Relaxed crystal structures

La3Mn2Sb3O14 (R-3m), relaxed in HSE06:
{"group": "R-3m", "cell": {"a": 7.554, "c": 17.749}, "sites": [["La", "9d", 0.5, 0, 0.5], ["Mn", "3a", 0, 0, 0], ["Mn", "3b", 0, 0, 0.5], ["Sb", "9e", 0.5, 0, 0], ["O", "6c", 0, 0, 0.113], ["O", "18h", 0.1305, 0.8695, 0.6851], ["O", "18h", 0.1477, 0.8523, 0.4415]]}

CaMnO3 (Pnma), relaxed in HSE06:
{"group": "Pnma", "cell": {"a": 5.255, "b": 7.406, "c": 5.231}, "sites": [["Ca", "4c", 0.0343, 0.25, 0.4938], ["Mn", "4a", 0, 0, 0], ["O", "4c", 0.489, 0.25, 0.5655], ["O", "8d", 0.2143, 0.5339, 0.7137]]}

Zn2Mn2Nb2O9 (P-3c1), relaxed in HSE06:
{"group": "P-3c1", "cell": {"a": 5.233, "c": 14.369}, "sites": [["Zn", "4d", "1/3", "2/3", 0.2049], ["Mn", "4d", "1/3", "2/3", 0.4854], ["Nb", "4c", 0, 0, 0.1419], ["O", "6f", 0.2851, 0, 0.25], ["O", "12g", 0.0258, 0.3357, 0.5866]]}

Mg2Mn2Nb2O9 (P-3c1), relaxed in HSE06:
{"group": "P-3c1", "cell": {"a": 5.216, "c": 14.257}, "sites": [["Mg", "4d", "1/3", "2/3", 0.1921], ["Mn", "4d", "1/3", "2/3", 0.4795], ["Nb", "4c", 0, 0, 0.1451], ["O", "6f", 0.2875, 0, 0.25], ["O", "12g", 0.035, 0.3426, 0.5882]]}

MgMnB2O5 (P-1), relaxed in HSE06:
{"group": "P-1", "cell": {"a": 3.193, "b": 6.183, "c": 9.404, "alpha": 104.44, "beta": 90.43, "gamma": 91.87}, "sites": [["Mg", "2i", 0.2326, 0.3696, 0.0987], ["Mn", "2i", 0.2531, 0.7817, 0.6372], ["B", "2i", 0.3152, 0.3192, 0.6533], ["B", "2i", 0.329, 0.8795, 0.1653], ["O", "2i", 0.2172, 0.0909, 0.1748], ["O", "2i", 0.245, 0.2814, 0.5079], ["O", "2i", 0.2632, 0.5201, 0.7504], ["O", "2i", 0.2645, 0.6958, 0.0521], ["O", "2i", 0.4609, 0.1406, 0.7049]]}

Mn2Te3O8 (C2/c), relaxed in HSE06:
{"group": "C2/c", "cell": {"a": 12.971, "b": 5.414, "c": 11.969, "beta": 97.85}, "sites": [["Mn", "8f", 0.2285, 0.2003, 0.3496], ["Te", "4e", 0, 0.8682, 0.25], ["Te", "8f", 0.1397, 0.1868, 0.0587], ["O", "8f", 0.0759, 0.0799, 0.3522], ["O", "8f", 0.1161, 0.1073, 0.6437], ["O", "8f", 0.1979, 0.3615, 0.1864], ["O", "8f", 0.2391, 0.4847, 0.9713]]}
